Relaxed structures from a DFT study of interstitial H in amorphous In-Ga-Zn oxide (In:Ga:Zn = 1:4:1)

They can include metastable forms and reference structures, such as a clean host or a free molecule. Learned potentials proposed many of the starting structures, and made any amorphous part.

A periodic cell (Ga48HIn12O102Zn12, charge +1), relaxed in r2SCAN:
175
Lattice="12.821 0 0 0 12.821 0 0 0 12.821" pbc="T T T"
O 6.088 4.933 0.128
O 10.87 1.557 0.236
O 11.865 11.358 0.278
Ga 4.446 1.265 0.358
O 0.292 7.772 0.481
O 10.436 8.886 0.465
In 3.646 11.18 0.473
O 6.255 1.859 0.563
O 8.809 3.763 0.569
O 1.379 4.856 0.607
Ga 12.681 1.558 0.672
In 4.546 6.296 0.698
O 10.715 6.13 0.765
Zn 7.708 7.322 0.832
O 2.805 7.393 0.8
Ga 6.955 3.548 0.957
O 7.679 9.278 1.136
O 1.703 10.366 1.214
O 3.407 2.737 1.308
Ga 7.409 0.541 1.404
Ga 11.561 7.704 1.517
O 0.73 0.211 1.566
O 3.815 0.102 1.707
Ga 9.57 5.056 1.723
Ga 9.351 9.675 1.744
O 5.945 7.447 1.812
Ga 1.484 8.602 1.765
Ga 0.116 11.235 1.859
Zn 10.066 2.213 1.968
O 12.796 2.889 2.045
O 4.535 10.14 2.106
Ga 0.538 4.667 2.238
Ga 6.143 9.267 2.22
O 8.334 6.218 2.433
O 12.417 9.244 2.427
Zn 2.342 0.98 2.53
O 8.309 1.718 2.47
O 12.441 6.234 2.743
O 9.452 11.242 2.69
O 6.562 12.353 2.653
O 6.632 3.842 2.753
O 4.253 5.489 2.789
O 10.399 3.964 2.905
Zn 6.279 5.722 3.01
Zn 3.516 3.664 3.06
O 10.055 8.476 3.1
O 11.031 1.035 3.152
O 1.794 8.016 3.538
Ga 12.503 1.968 3.641
O 1.716 4.421 3.61
Zn 5.186 0.575 3.698
O 12.201 11.439 3.651
Ga 7.833 11.496 3.692
O 6.982 9.833 3.814
Ga 3.857 10.438 3.825
Ga 7.547 2.65 3.863
O 3.692 1.925 4.031
Ga 11.338 9.657 3.999
In 3.388 6.838 4.13
O 2.074 10.937 4.119
O 1.192 1.064 4.17
Ga 10.535 12.414 4.183
In 8.764 7.141 4.268
O 4.376 8.722 4.448
Ga 12.252 6.749 4.461
O 6.581 6.618 4.685
Ga 10.364 4.154 4.759
O 4.6 11.836 4.774
O 8.779 12.586 4.827
O 6.452 1.612 4.852
O 10.523 6.108 4.888
O 12.061 3.119 5.043
O 8.62 3.55 5.037
Ga 0.76 12.226 5.004
O 12.229 8.431 5.135
In 1.306 9.358 5.214
Zn 1.083 4.282 5.41
In 6.242 8.746 5.508
O 10.473 10.495 5.472
O 11.692 0.265 5.692
Ga 2.876 1.566 5.657
O 8.29 8.363 5.82
O 2.715 5.861 5.861
O 0.079 5.999 6.131
Ga 6.158 5.806 6.327
O 0.354 10.924 6.326
O 1.934 0.143 6.407
Zn 5.748 2.474 6.415
O 2.27 3.144 6.515
O 5.072 4.327 6.468
Ga 11.534 1.974 6.615
Ga 4.887 12.03 6.573
O 10.471 4.288 6.691
O 2.46 8.448 6.681
In 8.327 0.422 6.809
O 4.37 1.089 6.82
O 9.752 1.893 6.944
O 7.797 5.342 6.914
O 5.149 9.991 6.928
O 6.676 12.076 6.943
Ga 8.748 3.53 7.046
O 5.364 7.324 7.012
In 9.76 9.083 7.033
Ga 11.375 11.537 6.951
Ga 11.203 5.888 7.053
Ga 3.396 4.564 7.203
Ga 1.537 6.917 7.175
Ga 4.102 8.558 7.54
O 7.283 2.391 7.639
O 9.7 11.988 7.807
O 12.561 2.711 7.91
O 10.019 7.029 7.856
Ga 1.297 12.404 8.027
O 11.282 9.992 8.165
O 12.313 12.707 8.223
O 2.259 5.659 8.311
Zn 1.62 2.594 8.423
H 0.217 5.107 8.356
O 0.389 7.865 8.388
O 8.276 9.674 8.405
Ga 8.574 5.943 8.462
In 6.394 10.796 8.617
O 12.15 5.327 8.694
O 4.442 11.817 8.689
Zn 4.264 0.968 8.829
Ga 0.085 9.6 8.889
O 1.515 10.779 8.883
O 3.496 3.593 8.953
O 8.789 4.164 8.977
O 2.24 0.837 9.199
O 3.786 8.754 9.317
Ga 7.265 3.011 9.45
Ga 9.255 11.237 9.486
Ga 11.955 3.6 9.614
O 7.614 6.88 9.693
O 7.594 12.064 9.744
Ga 11.534 0.445 9.78
O 5.623 1.832 9.876
O 10.947 2.134 10.025
O 0.952 3.609 10.039
Zn 12.595 6.896 9.957
Ga 8.021 8.647 9.968
Ga 2.235 4.943 10.055
In 3.228 10.762 10.062
O 6.144 4.377 10.195
O 6.381 9.424 10.261
Ga 4.565 3.312 10.491
O 10.381 12.155 10.637
O 9.345 9.687 10.732
Ga 4.887 8.539 10.826
O 12.533 9.835 10.799
O 8.014 2.142 10.897
O 1.392 6.405 10.863
O 11.031 7.403 10.896
O 0.102 0.205 10.969
Ga 1.873 0.938 11.099
O 10.865 4.512 11.095
Ga 6.734 5.795 11.247
In 6.849 0.402 11.265
O 3.411 4.56 11.52
Ga 10.92 9.151 11.518
O 3.518 1.955 11.591
In 9.78 2.802 11.645
O 5.341 7 11.626
Ga 0.321 11.357 11.737
O 2.201 11.895 11.661
Ga 10.176 6.062 11.799
O 3.907 9.768 11.762
O 8.343 6.362 12.112
O 5.103 12.546 12.223
O 1.105 2.172 12.32
Zn 10.227 12.444 12.583
Ga 2.434 3.411 12.705
Ga 1.467 6.543 12.653
O 8.322 12.707 12.814

A periodic cell (Ga48HIn12O102Zn12, charge +1), relaxed in HSE06:
175
Lattice="12.821 0 0 0 12.821 0 0 0 12.821" pbc="T T T"
O 8.317 12.728 0.003
O 6.08 4.963 0.15
O 10.868 1.57 0.237
O 11.877 11.369 0.274
Ga 4.449 1.262 0.352
O 0.305 7.755 0.492
O 10.448 8.898 0.46
In 3.65 11.178 0.465
O 6.244 1.884 0.58
O 8.796 3.779 0.564
O 1.382 4.848 0.614
Ga 12.679 1.567 0.67
In 4.559 6.331 0.716
O 10.702 6.139 0.771
Zn 7.714 7.324 0.838
O 2.811 7.387 0.789
Ga 6.947 3.569 0.963
O 7.693 9.279 1.149
O 1.71 10.368 1.222
O 3.402 2.736 1.306
Ga 7.399 0.567 1.404
Ga 11.567 7.706 1.51
O 0.719 0.224 1.57
O 3.793 0.095 1.673
Ga 9.561 5.058 1.724
Ga 9.365 9.67 1.747
O 5.95 7.464 1.821
Ga 1.483 8.605 1.763
Ga 0.122 11.243 1.85
Zn 10.071 2.208 1.984
O 12.77 2.889 2.048
O 4.547 10.152 2.104
Ga 0.534 4.659 2.239
Ga 6.153 9.28 2.22
O 8.341 6.229 2.441
O 12.419 9.241 2.415
Zn 2.343 0.978 2.527
O 8.303 1.738 2.469
O 9.458 11.229 2.698
O 6.574 12.374 2.658
O 6.639 3.863 2.756
O 4.247 5.513 2.806
O 12.447 6.226 2.75
O 10.38 3.968 2.908
Zn 6.276 5.738 3.022
Zn 3.509 3.669 3.053
O 10.069 8.474 3.098
O 11.026 1.022 3.164
O 1.818 8.033 3.529
Ga 12.497 1.956 3.641
O 1.704 4.391 3.605
O 12.211 11.431 3.645
Zn 5.197 0.58 3.727
Ga 7.838 11.498 3.681
O 6.97 9.849 3.817
Ga 3.87 10.436 3.826
Ga 7.546 2.669 3.861
O 3.677 1.913 4.032
Ga 11.352 9.655 3.992
In 3.389 6.855 4.142
O 2.094 10.931 4.14
O 1.18 1.051 4.168
Ga 10.538 12.398 4.192
In 8.773 7.148 4.264
Ga 12.237 6.745 4.461
O 4.388 8.723 4.452
O 6.6 6.622 4.696
O 6.446 1.643 4.848
Ga 10.357 4.152 4.76
O 4.611 11.829 4.782
O 8.78 12.567 4.834
O 10.515 6.106 4.882
O 12.045 3.106 5.041
O 8.619 3.55 5.043
Ga 0.766 12.219 5.004
O 12.253 8.431 5.111
In 1.316 9.357 5.211
Zn 1.088 4.286 5.407
In 6.25 8.744 5.504
O 10.487 10.489 5.466
O 11.685 0.255 5.698
Ga 2.875 1.561 5.662
O 8.299 8.384 5.793
O 2.704 5.862 5.852
O 0.068 6.002 6.131
Ga 6.155 5.811 6.329
O 0.359 10.919 6.315
O 1.92 0.151 6.412
Zn 5.753 2.474 6.431
O 2.27 3.142 6.516
O 5.066 4.337 6.476
Ga 11.525 1.968 6.606
Ga 4.901 12.028 6.575
O 10.461 4.292 6.686
O 2.463 8.442 6.674
In 8.346 0.408 6.807
O 4.367 1.08 6.818
O 9.745 1.89 6.94
O 7.78 5.335 6.927
O 5.171 9.993 6.927
Ga 11.382 11.525 6.948
Ga 8.743 3.527 7.05
O 5.362 7.333 6.997
In 9.749 9.091 7.029
O 6.676 12.107 6.98
Ga 11.199 5.882 7.056
Ga 3.39 4.564 7.2
Ga 1.534 6.915 7.176
Ga 4.107 8.569 7.529
O 7.286 2.394 7.649
O 10.007 7.026 7.833
O 9.701 11.973 7.808
O 12.542 2.691 7.912
Ga 1.292 12.406 8.03
O 11.289 9.974 8.139
O 12.309 12.688 8.23
O 2.254 5.655 8.304
Zn 1.609 2.592 8.419
H 0.208 5.104 8.368
O 0.399 7.864 8.396
O 8.268 9.674 8.391
Ga 8.571 5.939 8.459
In 6.395 10.802 8.623
O 12.14 5.32 8.694
O 4.44 11.802 8.694
Zn 4.265 0.953 8.831
Ga 0.082 9.599 8.882
O 1.512 10.777 8.879
O 3.492 3.6 8.952
O 8.784 4.164 8.973
O 2.234 0.836 9.2
O 3.794 8.761 9.307
Ga 7.267 3.011 9.456
Ga 9.254 11.235 9.489
Ga 11.947 3.592 9.612
O 7.624 6.878 9.693
Ga 11.534 0.445 9.78
O 7.593 12.037 9.77
O 5.619 1.834 9.877
Ga 8.017 8.645 9.947
O 10.949 2.13 10.044
O 0.941 3.615 10.021
Ga 2.234 4.933 10.048
Zn 12.606 6.888 9.961
In 3.219 10.753 10.051
O 6.15 4.367 10.224
O 6.381 9.414 10.241
Ga 4.56 3.307 10.484
O 10.382 12.154 10.634
O 9.355 9.669 10.702
Ga 4.888 8.543 10.817
O 12.522 9.838 10.79
O 8.019 2.133 10.894
O 1.396 6.386 10.871
O 11.04 7.388 10.908
O 0.105 0.203 10.959
Ga 1.875 0.929 11.101
O 10.844 4.506 11.097
In 6.861 0.398 11.267
Ga 6.726 5.801 11.257
O 3.401 4.534 11.507
Ga 10.917 9.137 11.507
O 3.516 1.938 11.593
O 5.338 7.011 11.627
O 2.195 11.883 11.647
In 9.772 2.804 11.65
O 3.923 9.788 11.745
Ga 0.313 11.357 11.723
Ga 10.17 6.057 11.806
O 8.339 6.367 12.108
O 5.134 12.554 12.235
O 1.105 2.169 12.316
Zn 10.227 12.46 12.576
Ga 2.435 3.402 12.703
Ga 1.476 6.53 12.657

A periodic cell (Ga48HIn12O102Zn12, charge +1), relaxed in r2SCAN:
175
Lattice="12.821 0 0 0 12.821 0 0 0 12.821" pbc="T T T"
O 6.06 4.953 0.137
O 10.878 1.584 0.187
Ga 4.453 1.31 0.337
O 11.852 11.382 0.284
O 6.273 1.877 0.548
O 0.278 7.801 0.52
O 10.436 8.917 0.495
In 3.646 11.204 0.474
O 8.783 3.782 0.569
O 1.395 4.879 0.597
Ga 12.688 1.58 0.674
In 4.553 6.351 0.727
O 10.711 6.137 0.786
O 2.801 7.427 0.8
Zn 7.715 7.361 0.816
Ga 6.931 3.572 0.969
O 7.685 9.317 1.145
O 3.511 2.837 1.23
O 1.696 10.392 1.211
Ga 7.398 0.534 1.385
O 0.715 0.22 1.571
Ga 11.546 7.719 1.554
O 3.805 0.145 1.687
Ga 9.549 5.072 1.737
O 5.956 7.489 1.818
Ga 1.482 8.631 1.791
Ga 9.349 9.713 1.77
Ga 0.098 11.239 1.871
Zn 10.065 2.212 1.952
O 12.785 2.909 2.047
O 4.524 10.157 2.113
Ga 0.544 4.69 2.231
Ga 6.149 9.309 2.23
O 8.32 6.255 2.414
O 12.422 9.281 2.449
O 8.321 1.683 2.457
Zn 2.32 0.935 2.557
O 6.558 12.345 2.638
O 9.442 11.275 2.733
O 6.701 3.866 2.776
O 4.267 5.51 2.806
O 12.456 6.251 2.768
O 10.347 3.943 2.899
Zn 3.515 3.67 3.023
Zn 6.287 5.744 3.009
O 11.038 1.027 3.119
O 10.065 8.501 3.103
O 1.815 8.033 3.549
Zn 5.146 0.56 3.648
Ga 12.492 1.97 3.636
O 1.728 4.422 3.589
Ga 7.818 11.543 3.735
O 12.197 11.461 3.672
O 6.981 9.868 3.832
Ga 3.848 10.411 3.842
Ga 7.569 2.609 3.855
O 3.642 1.909 3.974
Ga 11.345 9.67 4.023
O 2.063 10.898 4.139
O 1.163 1.045 4.183
In 3.374 6.824 4.172
Ga 10.523 12.434 4.186
In 8.755 7.174 4.256
Ga 12.189 6.718 4.505
O 4.387 8.706 4.458
O 6.602 6.633 4.683
O 6.398 1.611 4.784
Ga 10.36 4.158 4.755
O 10.461 6.071 4.782
O 4.593 11.827 4.76
O 8.776 12.649 4.864
O 12.039 3.107 5.04
Ga 0.78 12.191 4.992
O 8.707 3.339 5.096
O 12.204 8.418 5.145
In 1.298 9.311 5.255
Zn 1.119 4.321 5.405
In 6.249 8.76 5.519
O 10.462 10.502 5.483
Ga 2.868 1.555 5.626
O 11.627 0.289 5.716
O 8.293 8.384 5.82
O 2.693 5.799 5.883
O 0.067 5.979 6.146
Ga 6.173 5.812 6.314
O 0.346 10.917 6.32
O 1.951 0.115 6.389
Zn 5.76 2.467 6.368
O 5.102 4.324 6.399
O 2.27 3.129 6.469
Ga 11.544 1.998 6.611
Ga 4.903 12.039 6.557
O 10.474 4.29 6.684
O 2.465 8.365 6.683
O 4.381 1.084 6.761
In 8.358 0.436 6.876
O 7.806 5.316 6.9
O 5.136 9.99 6.932
Ga 11.375 11.52 6.946
O 6.703 12.064 6.911
O 5.384 7.324 7.013
In 9.787 9.046 7.04
Ga 8.755 3.537 7.067
Ga 3.45 4.495 7.202
Ga 11.305 5.797 7.242
O 9.829 1.902 7.317
Ga 1.55 6.824 7.251
Ga 4.098 8.537 7.545
O 7.286 2.379 7.615
O 10.021 7.01 7.817
O 9.723 11.98 7.833
O 12.606 2.688 7.91
Ga 1.323 12.381 8.01
O 11.303 9.973 8.169
O 12.338 12.675 8.218
Zn 1.67 2.589 8.399
O 2.515 5.689 8.385
Ga 8.585 5.951 8.445
O 0.422 7.852 8.403
O 8.294 9.668 8.407
In 6.393 10.792 8.598
O 4.464 11.868 8.677
Zn 4.257 1.059 8.768
O 3.611 3.321 8.779
O 12.113 5.362 8.806
Ga 0.104 9.581 8.907
O 1.532 10.762 8.879
H 10.279 2.144 8.969
O 8.777 4.166 8.992
O 2.223 0.803 9.197
O 3.801 8.788 9.318
Ga 7.24 3.004 9.444
Ga 12.062 3.702 9.526
Ga 9.245 11.215 9.491
O 7.615 6.877 9.681
O 7.594 12.068 9.716
Ga 11.564 0.365 9.765
O 10.857 2.139 9.798
O 5.665 1.82 9.891
Zn 12.505 6.875 9.923
Ga 8.027 8.641 9.969
In 3.255 10.809 10.048
O 1.016 3.562 10.066
Ga 2.118 5.045 10.071
O 6.131 4.377 10.192
O 6.393 9.432 10.258
Ga 4.536 3.312 10.427
O 10.348 12.19 10.636
O 9.343 9.695 10.747
O 8.081 2.098 10.827
Ga 4.889 8.563 10.827
O 12.516 9.873 10.81
O 1.316 6.473 10.891
O 10.995 7.412 10.936
O 0.066 0.268 11.011
Ga 1.878 0.966 11.086
In 6.843 0.399 11.241
O 10.902 4.455 11.155
Ga 6.719 5.802 11.247
O 3.378 4.569 11.396
Ga 10.916 9.159 11.546
O 3.524 1.968 11.552
O 5.345 7.027 11.637
In 9.746 2.838 11.674
O 2.183 11.923 11.651
Ga 10.184 6.037 11.817
O 3.919 9.809 11.753
Ga 0.325 11.382 11.758
O 8.34 6.356 12.109
O 5.108 12.566 12.235
O 1.142 2.177 12.352
Zn 10.22 12.452 12.59
Ga 2.459 3.449 12.661
Ga 1.447 6.585 12.675
O 8.318 12.708 12.796

A periodic cell (Ga48HIn12O102Zn12, charge +1), relaxed in HSE06:
175
Lattice="12.821 0 0 0 12.821 0 0 0 12.821" pbc="T T T"
O 10.876 1.597 0.19
O 6.05 4.977 0.155
Ga 4.452 1.303 0.332
O 11.865 11.393 0.277
O 0.292 7.781 0.53
O 10.45 8.929 0.49
In 3.649 11.2 0.468
O 6.26 1.898 0.566
O 8.767 3.796 0.571
O 1.396 4.867 0.603
Ga 12.686 1.588 0.674
In 4.563 6.379 0.741
O 10.694 6.149 0.795
O 2.807 7.417 0.788
Zn 7.719 7.358 0.826
Ga 6.919 3.59 0.977
O 3.497 2.826 1.232
O 7.698 9.315 1.157
O 1.706 10.39 1.222
Ga 7.388 0.559 1.385
Ga 11.553 7.721 1.547
O 0.704 0.231 1.575
O 3.781 0.134 1.652
Ga 9.541 5.073 1.741
O 5.959 7.502 1.824
Ga 1.482 8.63 1.789
Ga 9.363 9.705 1.773
Ga 0.107 11.246 1.859
Zn 10.068 2.207 1.972
O 12.762 2.906 2.051
O 4.538 10.167 2.112
Ga 0.541 4.679 2.233
Ga 6.159 9.319 2.228
O 8.325 6.262 2.426
O 12.427 9.276 2.435
O 8.312 1.705 2.457
Zn 2.322 0.936 2.552
O 6.569 12.368 2.646
O 9.448 11.261 2.738
O 6.698 3.884 2.78
O 4.262 5.531 2.821
O 12.462 6.239 2.774
O 10.335 3.946 2.902
Zn 3.511 3.675 3.017
Zn 6.284 5.759 3.023
O 11.034 1.012 3.129
O 10.079 8.497 3.1
O 1.837 8.044 3.541
Ga 12.488 1.956 3.638
O 1.719 4.391 3.586
Zn 5.163 0.567 3.685
Ga 7.825 11.542 3.722
O 12.209 11.45 3.663
O 6.968 9.882 3.833
Ga 3.864 10.412 3.842
Ga 7.566 2.63 3.855
O 3.637 1.897 3.978
Ga 11.362 9.666 4.014
O 1.157 1.035 4.181
In 3.378 6.841 4.179
O 2.085 10.893 4.157
Ga 10.529 12.416 4.194
In 8.769 7.175 4.256
Ga 12.185 6.716 4.503
O 4.394 8.708 4.465
O 6.62 6.636 4.697
O 6.401 1.641 4.792
Ga 10.356 4.155 4.757
O 10.462 6.07 4.779
O 4.604 11.822 4.773
O 8.778 12.626 4.869
O 12.019 3.09 5.038
Ga 0.791 12.184 4.987
O 8.699 3.356 5.097
O 12.235 8.418 5.12
In 1.312 9.312 5.25
Zn 1.134 4.332 5.405
In 6.257 8.758 5.513
O 10.479 10.494 5.476
Ga 2.869 1.553 5.631
O 11.623 0.277 5.718
O 8.303 8.408 5.791
O 2.69 5.81 5.876
O 0.062 5.983 6.148
Ga 6.171 5.817 6.32
O 0.355 10.914 6.309
O 1.944 0.123 6.392
Zn 5.763 2.471 6.39
O 5.097 4.335 6.413
O 2.274 3.13 6.47
Ga 11.534 1.989 6.602
Ga 4.916 12.041 6.563
O 10.464 4.295 6.679
O 2.467 8.369 6.684
O 4.378 1.08 6.767
In 8.374 0.427 6.867
O 7.793 5.313 6.914
O 5.16 9.993 6.932
Ga 11.382 11.511 6.939
O 6.702 12.096 6.95
O 5.384 7.334 7.001
In 9.773 9.054 7.036
Ga 8.75 3.537 7.067
Ga 3.446 4.498 7.204
Ga 11.298 5.797 7.237
O 9.82 1.897 7.297
Ga 1.549 6.829 7.252
Ga 4.106 8.549 7.536
O 7.291 2.38 7.627
O 10.01 7.012 7.793
O 9.725 11.972 7.833
O 12.593 2.669 7.906
Ga 1.318 12.379 8.007
O 11.31 9.958 8.139
O 12.336 12.66 8.218
Zn 1.663 2.584 8.396
O 2.5 5.682 8.377
Ga 8.587 5.948 8.444
O 0.43 7.848 8.416
O 8.288 9.673 8.395
In 6.393 10.801 8.605
O 4.459 11.851 8.68
Zn 4.257 1.042 8.777
O 3.603 3.335 8.785
O 12.075 5.356 8.81
Ga 0.099 9.577 8.899
O 1.525 10.759 8.874
H 10.274 2.151 8.98
O 8.771 4.166 8.986
O 2.218 0.799 9.196
O 3.807 8.792 9.309
Ga 7.242 3.006 9.45
Ga 12.056 3.692 9.509
Ga 9.242 11.217 9.492
O 7.63 6.876 9.684
O 7.591 12.046 9.743
Ga 11.562 0.369 9.755
O 10.852 2.139 9.797
O 5.663 1.822 9.893
Zn 12.513 6.855 9.929
Ga 8.023 8.642 9.948
O 1.003 3.562 10.049
In 3.241 10.797 10.036
Ga 2.12 5.028 10.064
O 6.136 4.369 10.218
O 6.391 9.424 10.236
Ga 4.534 3.305 10.424
O 10.351 12.193 10.629
O 9.351 9.682 10.72
O 8.083 2.098 10.83
Ga 4.89 8.568 10.82
O 12.504 9.872 10.798
O 1.319 6.446 10.899
O 11.001 7.399 10.946
O 0.066 0.266 10.995
Ga 1.878 0.955 11.085
In 6.853 0.4 11.244
O 10.875 4.45 11.165
Ga 6.71 5.807 11.257
O 3.368 4.543 11.389
Ga 10.911 9.145 11.534
O 3.522 1.951 11.553
O 5.341 7.037 11.638
O 2.172 11.909 11.635
In 9.734 2.843 11.69
O 3.932 9.83 11.737
Ga 0.312 11.384 11.736
Ga 10.174 6.034 11.825
O 8.332 6.357 12.11
O 5.137 12.573 12.244
O 1.137 2.171 12.343
Zn 10.221 12.469 12.58
Ga 2.456 3.437 12.661
Ga 1.454 6.567 12.678
O 8.314 12.73 12.806

A periodic cell (Ga48HIn12O102Zn12, charge +1), relaxed in r2SCAN:
175
Lattice="12.821 0 0 0 12.821 0 0 0 12.821" pbc="T T T"
O 6.058 4.945 0.144
O 10.882 1.569 0.186
Ga 4.462 1.308 0.327
O 11.855 11.376 0.279
O 6.28 1.87 0.547
O 0.27 7.801 0.526
O 10.43 8.938 0.502
In 3.649 11.201 0.467
Ga 12.69 1.574 0.649
O 8.795 3.77 0.555
O 1.403 4.881 0.587
In 4.545 6.345 0.726
O 10.678 6.173 0.809
O 2.794 7.426 0.801
Zn 7.699 7.373 0.832
Ga 6.95 3.563 0.959
O 3.517 2.834 1.22
O 7.673 9.329 1.16
O 1.691 10.39 1.219
Ga 7.396 0.517 1.373
O 0.706 0.226 1.58
Ga 11.536 7.73 1.558
O 3.805 0.143 1.674
Ga 9.534 5.066 1.729
O 5.94 7.495 1.819
Ga 1.475 8.628 1.795
Ga 9.34 9.724 1.774
Zn 10.055 2.211 1.916
Ga 0.092 11.24 1.867
O 12.786 2.913 2.023
O 4.511 10.156 2.116
Ga 0.55 4.69 2.221
Ga 6.136 9.312 2.239
O 8.302 6.247 2.42
Zn 2.321 0.931 2.546
O 8.327 1.654 2.453
O 12.415 9.275 2.459
O 6.55 12.341 2.638
O 9.432 11.283 2.747
O 6.719 3.849 2.776
O 4.272 5.499 2.802
O 12.459 6.241 2.771
O 10.331 3.932 2.89
Zn 3.52 3.659 3.011
Zn 6.289 5.729 2.999
O 11.025 1.038 3.116
O 10.049 8.509 3.11
Zn 5.14 0.546 3.649
Ga 12.501 1.961 3.597
O 1.739 4.415 3.575
O 1.809 8.028 3.553
Ga 7.806 11.546 3.741
O 12.187 11.461 3.668
Ga 7.574 2.579 3.845
O 6.968 9.873 3.844
Ga 3.828 10.401 3.841
O 3.647 1.897 3.968
Ga 11.335 9.669 4.03
O 2.044 10.885 4.143
O 1.162 1.04 4.18
In 3.372 6.818 4.159
Ga 10.515 12.436 4.165
In 8.746 7.171 4.256
Ga 12.177 6.707 4.505
O 4.374 8.701 4.46
Ga 10.368 4.141 4.737
O 6.578 6.638 4.67
O 6.407 1.588 4.793
O 10.45 6.055 4.771
O 4.562 11.82 4.762
O 8.771 12.661 4.865
O 12.052 3.102 5.01
Ga 0.78 12.181 4.987
O 8.732 3.272 5.103
O 12.186 8.407 5.151
In 1.28 9.3 5.263
Zn 1.149 4.331 5.393
In 6.236 8.761 5.522
O 10.453 10.504 5.489
Ga 2.868 1.544 5.621
O 11.623 0.29 5.705
O 8.281 8.373 5.827
O 2.701 5.797 5.878
O 0.063 5.964 6.144
Ga 6.153 5.818 6.295
O 0.326 10.918 6.319
O 1.939 0.113 6.394
Zn 5.752 2.449 6.366
O 5.119 4.309 6.407
O 2.292 3.128 6.45
Ga 11.662 1.982 6.562
Ga 4.863 12.008 6.565
O 10.464 4.269 6.669
O 2.44 8.356 6.695
O 4.379 1.069 6.76
In 8.292 0.408 6.852
O 7.809 5.354 6.86
O 5.108 9.971 6.936
O 6.671 12.011 6.881
Ga 8.707 3.607 7.025
O 5.372 7.315 7.018
In 9.787 9.038 7.035
Ga 11.362 11.534 6.957
Ga 3.457 4.496 7.196
O 9.896 1.885 7.319
Ga 11.309 5.764 7.251
Ga 1.528 6.815 7.263
Ga 4.078 8.517 7.548
O 7.335 2.341 7.582
O 10.032 6.996 7.807
O 9.695 12.012 7.807
O 12.667 2.687 7.862
Ga 1.298 12.384 8.019
O 11.281 9.991 8.18
O 12.317 12.698 8.228
H 10.069 1.953 8.292
Zn 1.709 2.59 8.402
O 2.517 5.688 8.382
Ga 8.577 5.971 8.435
O 0.383 7.836 8.408
O 8.302 9.67 8.408
In 6.389 10.775 8.598
O 4.459 11.854 8.67
Zn 4.259 1.045 8.768
O 3.634 3.315 8.759
O 12.115 5.317 8.808
O 8.742 4.169 8.938
Ga 0.084 9.572 8.914
O 1.516 10.755 8.874
O 2.232 0.792 9.197
O 3.791 8.775 9.322
Ga 7.25 2.994 9.446
Ga 12.066 3.64 9.516
Ga 9.257 11.238 9.482
O 7.623 6.886 9.681
O 7.592 12.081 9.686
Ga 11.574 0.462 9.794
O 5.678 1.822 9.863
O 10.946 2.185 9.872
Zn 12.46 6.839 9.929
Ga 8.038 8.651 9.978
In 3.242 10.795 10.042
O 1.038 3.555 10.053
Ga 2.104 5.053 10.071
O 6.139 4.375 10.191
O 6.393 9.426 10.257
Ga 4.54 3.315 10.415
O 10.368 12.208 10.616
O 8.081 2.105 10.836
Ga 4.888 8.556 10.827
O 9.336 9.726 10.755
O 12.519 9.863 10.813
O 1.296 6.478 10.886
O 10.967 7.438 10.935
O 0.096 0.246 11.017
Ga 1.892 0.956 11.085
In 6.857 0.398 11.233
O 10.875 4.526 11.179
Ga 6.711 5.797 11.259
O 3.38 4.572 11.383
O 3.543 1.968 11.539
In 9.808 2.83 11.603
O 5.33 7.016 11.634
Ga 10.909 9.18 11.552
O 2.201 11.909 11.654
Ga 10.153 6.071 11.836
O 3.922 9.804 11.75
Ga 0.332 11.371 11.752
O 8.311 6.389 12.119
O 5.121 12.565 12.229
O 1.161 2.17 12.348
Ga 2.467 3.451 12.65
Zn 10.223 12.456 12.564
Ga 1.438 6.59 12.669
O 8.315 12.677 12.79
